Relaxed crystal structures

Mg3AgSb3 (P-6m2), relaxed in r2SCAN+rVV10:
{"group": "P-6m2", "cell": {"a": 4.568, "c": 9.26}, "sites": [["Mg", "1a", 0, 0, 0], ["Mg", "2h", "1/3", "2/3", 0.3401], ["Ag", "1c", "1/3", "2/3", 0], ["Sb", "1b", 0, 0, 0.5], ["Sb", "2i", "2/3", "1/3", 0.1843]]}

Mg3AgSb3 (P3m1), relaxed in r2SCAN+rVV10:
{"group": "P3m1", "cell": {"a": 4.53, "c": 9.995}, "sites": [["Sb", "1a", 0, 0, 0], ["Sb", "1a", 0, 0, 0.2987], ["Mg", "1c", "2/3", "1/3", 0.1587], ["Ag", "1b", "1/3", "2/3", 0.4085], ["Mg", "1a", 0, 0, 0.5887], ["Sb", "1b", "1/3", "2/3", 0.6934], ["Mg", "1c", "2/3", "1/3", 0.8485]]}

Mg3AgSb3 (P4/nmm), relaxed in r2SCAN+rVV10:
{"group": "P4/nmm", "origin": 2, "cell": {"a": 4.446, "c": 17.773}, "sites": [["Sb", "2a", 0.75, 0.25, 0], ["Ag", "2b", 0.75, 0.25, 0.5], ["Mg", "2c", 0.25, 0.25, 0.1265], ["Sb", "2c", 0.25, 0.25, 0.8019], ["Mg", "4f", 0.75, 0.25, 0.3008], ["Sb", "2c", 0.25, 0.25, 0.3995]]}

Mg3AgSb3 (P3m1), relaxed in r2SCAN+rVV10:
{"group": "P3m1", "cell": {"a": 4.532, "c": 110.044}, "sites": [["Mg", "1a", 0, 0, 0], ["Mg", "1a", 0, 0, 0.066], ["Mg", "1a", 0, 0, 0.1318], ["Mg", "1a", 0, 0, 0.1976], ["Mg", "1a", 0, 0, 0.2633], ["Mg", "1a", 0, 0, 0.3291], ["Mg", "1a", 0, 0, 0.3948], ["Mg", "1a", 0, 0, 0.4606], ["Mg", "1a", 0, 0, 0.5263], ["Mg", "1a", 0, 0, 0.5921], ["Mg", "1a", 0, 0, 0.6578], ["Sb", "1b", "1/3", "2/3", 0.0157], ["Sb", "1b", "1/3", "2/3", 0.0813], ["Sb", "1b", "1/3", "2/3", 0.1469], ["Sb", "1b", "1/3", "2/3", 0.2127], ["Sb", "1b", "1/3", "2/3", 0.2784], ["Sb", "1b", "1/3", "2/3", 0.3441], ["Sb", "1b", "1/3", "2/3", 0.4099], ["Sb", "1b", "1/3", "2/3", 0.4756], ["Sb", "1b", "1/3", "2/3", 0.5414], ["Sb", "1b", "1/3", "2/3", 0.6071], ["Sb", "1b", "1/3", "2/3", 0.6726], ["Mg", "1c", "2/3", "1/3", 0.0245], ["Mg", "1c", "2/3", "1/3", 0.0903], ["Mg", "1c", "2/3", "1/3", 0.156], ["Mg", "1c", "2/3", "1/3", 0.2218], ["Mg", "1c", "2/3", "1/3", 0.2875], ["Mg", "1c", "2/3", "1/3", 0.3533], ["Mg", "1c", "2/3", "1/3", 0.419], ["Mg", "1c", "2/3", "1/3", 0.4848], ["Mg", "1c", "2/3", "1/3", 0.5505], ["Mg", "1c", "2/3", "1/3", 0.6163], ["Mg", "1c", "2/3", "1/3", 0.6835], ["Sb", "1c", "2/3", "1/3", 0.9857], ["Sb", "1c", "2/3", "1/3", 0.0514], ["Sb", "1c", "2/3", "1/3", 0.117], ["Sb", "1c", "2/3", "1/3", 0.1827], ["Sb", "1c", "2/3", "1/3", 0.2485], ["Sb", "1c", "2/3", "1/3", 0.3142], ["Sb", "1c", "2/3", "1/3", 0.38], ["Sb", "1c", "2/3", "1/3", 0.4457], ["Sb", "1c", "2/3", "1/3", 0.5115], ["Sb", "1c", "2/3", "1/3", 0.5772], ["Sb", "1c", "2/3", "1/3", 0.643], ["Mg", "1b", "1/3", "2/3", 0.9771], ["Mg", "1b", "1/3", "2/3", 0.0421], ["Mg", "1b", "1/3", "2/3", 0.1078], ["Mg", "1b", "1/3", "2/3", 0.1735], ["Mg", "1b", "1/3", "2/3", 0.2392], ["Mg", "1b", "1/3", "2/3", 0.305], ["Mg", "1b", "1/3", "2/3", 0.3707], ["Mg", "1b", "1/3", "2/3", 0.4365], ["Mg", "1b", "1/3", "2/3", 0.5022], ["Mg", "1b", "1/3", "2/3", 0.568], ["Mg", "1b", "1/3", "2/3", 0.6337], ["Ag", "1a", 0, 0, 0.6933], ["Ag", "1b", "1/3", "2/3", 0.7002], ["Ag", "1c", "2/3", "1/3", 0.7097], ["Ag", "1a", 0, 0, 0.7186], ["Ag", "1b", "1/3", "2/3", 0.7267], ["Ag", "1c", "2/3", "1/3", 0.7355], ["Ag", "1a", 0, 0, 0.7443], ["Ag", "1b", "1/3", "2/3", 0.7527], ["Ag", "1c", "2/3", "1/3", 0.761], ["Ag", "1a", 0, 0, 0.7705], ["Ag", "1b", "1/3", "2/3", 0.779], ["Sb", "1c", "2/3", "1/3", 0.7872], ["Sb", "1b", "1/3", "2/3", 0.808], ["Sb", "1a", 0, 0, 0.8211], ["Sb", "1c", "2/3", "1/3", 0.8405], ["Sb", "1b", "1/3", "2/3", 0.8535], ["Sb", "1a", 0, 0, 0.8729], ["Sb", "1c", "2/3", "1/3", 0.886], ["Sb", "1b", "1/3", "2/3", 0.9054], ["Sb", "1a", 0, 0, 0.9184], ["Sb", "1c", "2/3", "1/3", 0.938], ["Sb", "1b", "1/3", "2/3", 0.9506]]}

Mg3AgSb3 (P21), relaxed in r2SCAN+rVV10:
{"group": "P2_1", "cell": {"a": 6.356, "b": 7.299, "c": 8.23, "beta": 84.75}, "sites": [["Sb", "2a", 0.4036, 0.108, 0.1387], ["Sb", "2a", 0.1331, 1.0958, 0.8788], ["Sb", "2a", 0.2296, 0.5993, 0.5066], ["Ag", "2a", 0.5745, 0.3994, 0.3292], ["Mg", "2a", 0.0739, 0.3263, 0.2872], ["Mg", "2a", 0.5606, 0.8044, 0.3118], ["Mg", "2a", 0.0689, 0.8812, 0.2765]]}

Mg3AgSb3 (P3m1), relaxed in r2SCAN+rVV10:
{"group": "P3m1", "cell": {"a": 4.554, "c": 106.858}, "sites": [["Mg", "1a", 0, 0, 0], ["Mg", "1a", 0, 0, 0.0676], ["Mg", "1a", 0, 0, 0.1351], ["Mg", "1a", 0, 0, 0.2027], ["Mg", "1a", 0, 0, 0.2702], ["Mg", "1a", 0, 0, 0.3378], ["Mg", "1a", 0, 0, 0.4053], ["Mg", "1a", 0, 0, 0.4718], ["Sb", "1b", "1/3", "2/3", 0.0156], ["Sb", "1b", "1/3", "2/3", 0.0831], ["Sb", "1b", "1/3", "2/3", 0.1506], ["Sb", "1b", "1/3", "2/3", 0.2182], ["Sb", "1b", "1/3", "2/3", 0.2857], ["Sb", "1b", "1/3", "2/3", 0.3533], ["Sb", "1b", "1/3", "2/3", 0.4208], ["Sb", "1b", "1/3", "2/3", 0.4884], ["Mg", "1c", "2/3", "1/3", 0.0249], ["Mg", "1c", "2/3", "1/3", 0.0924], ["Mg", "1c", "2/3", "1/3", 0.1599], ["Mg", "1c", "2/3", "1/3", 0.2275], ["Mg", "1c", "2/3", "1/3", 0.295], ["Mg", "1c", "2/3", "1/3", 0.3626], ["Mg", "1c", "2/3", "1/3", 0.4301], ["Sb", "1c", "2/3", "1/3", 0.9852], ["Sb", "1c", "2/3", "1/3", 0.0523], ["Sb", "1c", "2/3", "1/3", 0.1199], ["Sb", "1c", "2/3", "1/3", 0.1874], ["Sb", "1c", "2/3", "1/3", 0.2549], ["Sb", "1c", "2/3", "1/3", 0.3225], ["Sb", "1c", "2/3", "1/3", 0.39], ["Sb", "1c", "2/3", "1/3", 0.4575], ["Mg", "1b", "1/3", "2/3", 0.9746], ["Mg", "1b", "1/3", "2/3", 0.0429], ["Mg", "1b", "1/3", "2/3", 0.1104], ["Mg", "1b", "1/3", "2/3", 0.178], ["Mg", "1b", "1/3", "2/3", 0.2455], ["Mg", "1b", "1/3", "2/3", 0.3131], ["Mg", "1b", "1/3", "2/3", 0.3806], ["Mg", "1b", "1/3", "2/3", 0.4481], ["Ag", "1a", 0, 0, 0.4978], ["Mg", "1c", "2/3", "1/3", 0.5059], ["Sb", "1a", 0, 0, 0.5241], ["Ag", "1c", "2/3", "1/3", 0.5327], ["Mg", "1b", "1/3", "2/3", 0.5414], ["Sb", "1c", "2/3", "1/3", 0.5591], ["Ag", "1b", "1/3", "2/3", 0.5679], ["Mg", "1a", 0, 0, 0.5768], ["Sb", "1b", "1/3", "2/3", 0.5942], ["Ag", "1a", 0, 0, 0.6031], ["Mg", "1c", "2/3", "1/3", 0.612], ["Sb", "1a", 0, 0, 0.6294], ["Ag", "1c", "2/3", "1/3", 0.6383], ["Mg", "1b", "1/3", "2/3", 0.6472], ["Sb", "1c", "2/3", "1/3", 0.6646], ["Ag", "1b", "1/3", "2/3", 0.6735], ["Mg", "1a", 0, 0, 0.6824], ["Sb", "1b", "1/3", "2/3", 0.6998], ["Ag", "1a", 0, 0, 0.7087], ["Mg", "1c", "2/3", "1/3", 0.7176], ["Sb", "1a", 0, 0, 0.735], ["Ag", "1c", "2/3", "1/3", 0.7439], ["Mg", "1b", "1/3", "2/3", 0.7529], ["Sb", "1c", "2/3", "1/3", 0.7702], ["Ag", "1b", "1/3", "2/3", 0.7791], ["Mg", "1a", 0, 0, 0.7882], ["Sb", "1b", "1/3", "2/3", 0.8054], ["Ag", "1a", 0, 0, 0.8143], ["Mg", "1c", "2/3", "1/3", 0.8242], ["Sb", "1a", 0, 0, 0.8405], ["Sb", "1b", "1/3", "2/3", 0.8545], ["Sb", "1c", "2/3", "1/3", 0.8711], ["Sb", "1a", 0, 0, 0.8852], ["Sb", "1b", "1/3", "2/3", 0.902], ["Sb", "1c", "2/3", "1/3", 0.9161], ["Sb", "1a", 0, 0, 0.9327], ["Sb", "1b", "1/3", "2/3", 0.9467], ["Ag", "1c", "2/3", "1/3", 0.9593]]}

Mg4AgSb3 (R3m), relaxed in r2SCAN+rVV10:
{"group": "R3m", "cell": {"a": 4.569, "c": 32.997}, "sites": [["Sb", "3a", 0, 0, 0.6667], ["Mg", "3a", 0, 0, 0.047], ["Sb", "3a", 0, 0, 0.4336], ["Ag", "3a", 0, 0, 0.1298], ["Mg", "3a", 0, 0, 0.8258], ["Sb", "3a", 0, 0, 0.2158], ["Mg", "3a", 0, 0, 0.5776], ["Mg", "3a", 0, 0, 0.3044]]}

Mg3AgSb3 (P21/m), relaxed in r2SCAN+rVV10:
{"group": "P2_1/m", "cell": {"a": 7.101, "b": 4.275, "c": 12.087, "beta": 78.63}, "sites": [["Mg", "2e", 0.259, 0.25, -0.0032], ["Sb", "2e", 0.0439, 0.75, 0.1366], ["Sb", "2e", 0.5366, 0.25, 0.16], ["Mg", "2e", 0.3193, 0.75, 0.2694], ["Mg", "2e", 0.8635, 0.25, 0.2626], ["Sb", "2e", 0.1685, 0.75, 0.5021], ["Ag", "2e", 0.4577, 0.25, 0.4196]]}

LiMg3Sb3 (P21/m), relaxed in r2SCAN+rVV10:
{"group": "P2_1/m", "cell": {"a": 7.488, "b": 4.341, "c": 11.688, "beta": 77.09}, "sites": [["Mg", "2e", 0.286, 0.25, -0.0089], ["Sb", "2e", 0.0364, 0.75, 0.1187], ["Sb", "2e", 0.5169, 0.25, 0.172], ["Mg", "2e", 0.2895, 0.75, 0.2568], ["Mg", "2e", 0.8535, 0.25, 0.2438], ["Sb", "2e", 0.1408, 0.75, 0.5104], ["Li", "2e", 0.4245, 0.25, 0.413]]}

Mg3AgSb3 (Cm), relaxed in r2SCAN+rVV10:
{"group": "Cm", "cell": {"a": 7.932, "b": 4.538, "c": 107.197, "beta": 89.39}, "sites": [["Mg", "2a", 0, 0, 0], ["Mg", "2a", -0.0089, 0, 0.0674], ["Mg", "2a", -0.0149, 0, 0.1347], ["Mg", "2a", -0.021, 0, 0.202], ["Mg", "2a", -0.027, 0, 0.2693], ["Mg", "2a", -0.0331, 0, 0.3366], ["Mg", "2a", -0.0391, 0, 0.4039], ["Mg", "2a", -0.0465, 0, 0.4702], ["Sb", "2a", 0.3307, 0, 0.0156], ["Sb", "2a", 0.3244, 0, 0.0829], ["Sb", "2a", 0.3184, 0, 0.1502], ["Sb", "2a", 0.3123, 0, 0.2175], ["Sb", "2a", 0.3062, 0, 0.2848], ["Sb", "2a", 0.3002, 0, 0.3521], ["Sb", "2a", 0.2942, 0, 0.4194], ["Sb", "2a", 0.287, 0, 0.4868], ["Mg", "2a", 0.6616, 0, 0.0248], ["Mg", "2a", 0.6551, 0, 0.0921], ["Mg", "2a", 0.6491, 0, 0.1594], ["Mg", "2a", 0.643, 0, 0.2267], ["Mg", "2a", 0.637, 0, 0.294], ["Mg", "2a", 0.6309, 0, 0.3613], ["Mg", "2a", 0.6249, 0, 0.4286], ["Sb", "2a", 0.6728, 0, 0.9853], ["Sb", "2a", 0.6583, 0, 0.0522], ["Sb", "2a", 0.6524, 0, 0.1195], ["Sb", "2a", 0.6463, 0, 0.1868], ["Sb", "2a", 0.6402, 0, 0.2541], ["Sb", "2a", 0.6342, 0, 0.3214], ["Sb", "2a", 0.6281, 0, 0.3887], ["Sb", "2a", 0.622, 0, 0.456], ["Mg", "2a", 0.3364, 0, 0.9753], ["Mg", "2a", 0.3277, 0, 0.0428], ["Mg", "2a", 0.3216, 0, 0.1101], ["Mg", "2a", 0.3156, 0, 0.1774], ["Mg", "2a", 0.3095, 0, 0.2447], ["Mg", "2a", 0.3034, 0, 0.312], ["Mg", "2a", 0.2974, 0, 0.3793], ["Mg", "2a", 0.2912, 0, 0.4466], ["Ag", "2a", -0.0463, 0, 0.4961], ["Mg", "2a", 0.6203, 0, 0.5042], ["Sb", "2a", -0.0489, 0, 0.5223], ["Ag", "2a", 0.6178, 0, 0.5308], ["Mg", "2a", 0.2843, 0, 0.5396], ["Sb", "2a", 0.6152, 0, 0.5571], ["Ag", "2a", 0.2818, 0, 0.5659], ["Mg", "2a", -0.0515, 0, 0.5747], ["Sb", "2a", 0.2794, 0, 0.5921], ["Ag", "2a", -0.0539, 0, 0.601], ["Mg", "2a", 0.6127, 0, 0.6098], ["Sb", "2a", -0.0564, 0, 0.6272], ["Ag", "2a", 0.6103, 0, 0.6361], ["Mg", "2a", 0.2769, 0, 0.6449], ["Sb", "2a", 0.6078, 0, 0.6622], ["Ag", "2a", 0.2744, 0, 0.6711], ["Mg", "2a", -0.0589, 0, 0.68], ["Sb", "2a", 0.2721, 0, 0.6973], ["Ag", "2a", -0.0613, 0, 0.7062], ["Mg", "2a", 0.6054, 0, 0.7151], ["Sb", "2a", -0.0634, 0, 0.7324], ["Ag", "2a", 0.6034, 0, 0.7413], ["Mg", "2a", 0.2699, 0, 0.7502], ["Sb", "2a", 0.6006, 0, 0.7675], ["Ag", "2a", 0.2676, 0, 0.7764], ["Mg", "2a", -0.0657, 0, 0.7853], ["Sb", "2a", 0.2718, 0, 0.8026], ["Ag", "2a", -0.0612, 0, 0.8111], ["Mg", "2a", 0.6007, 0, 0.8217], ["Sb", "2a", 0.899, 0, 0.8371], ["Sb", "2a", 0.2863, 0, 0.8525], ["Sb", "2a", 0.58, 0, 0.8687], ["Sb", "2a", -0.0383, 0, 0.8842], ["Sb", "2a", 0.249, 0, 0.9007], ["Sb", "2a", 0.6294, 0, 0.9161], ["Sb", "2a", 0.92, 0, 0.9323], ["Sb", "2a", 0.3114, 0, 0.9478], ["Ag", "2a", 0.6228, 0, 0.9595]]}

Mg3AgSb3 (R-3m), relaxed in r2SCAN+rVV10:
{"group": "R-3m", "cell": {"a": 4.525, "c": 177.679}, "sites": [["Mg", "6c", 0, 0, 0.0203], ["Mg", "6c", 0, 0, 0.0375], ["Mg", "6c", 0, 0, 0.1488], ["Mg", "6c", 0, 0, 0.2288], ["Mg", "6c", 0, 0, 0.246], ["Mg", "6c", 0, 0, 0.3279], ["Mg", "6c", 0, 0, 0.3869], ["Mg", "6c", 0, 0, 0.4044], ["Mg", "6c", 0, 0, 0.4604], ["Ag", "6c", 0, 0, 0.1328], ["Ag", "6c", 0, 0, 0.1791], ["Ag", "6c", 0, 0, 0.4448], ["Sb", "6c", 0, 0, 0.062], ["Sb", "6c", 0, 0, 0.0786], ["Sb", "6c", 0, 0, 0.117], ["Sb", "6c", 0, 0, 0.195], ["Sb", "6c", 0, 0, 0.288], ["Sb", "6c", 0, 0, 0.3046], ["Sb", "6c", 0, 0, 0.3445], ["Sb", "6c", 0, 0, 0.4291], ["Sb", "6c", 0, 0, 0.4921]]}
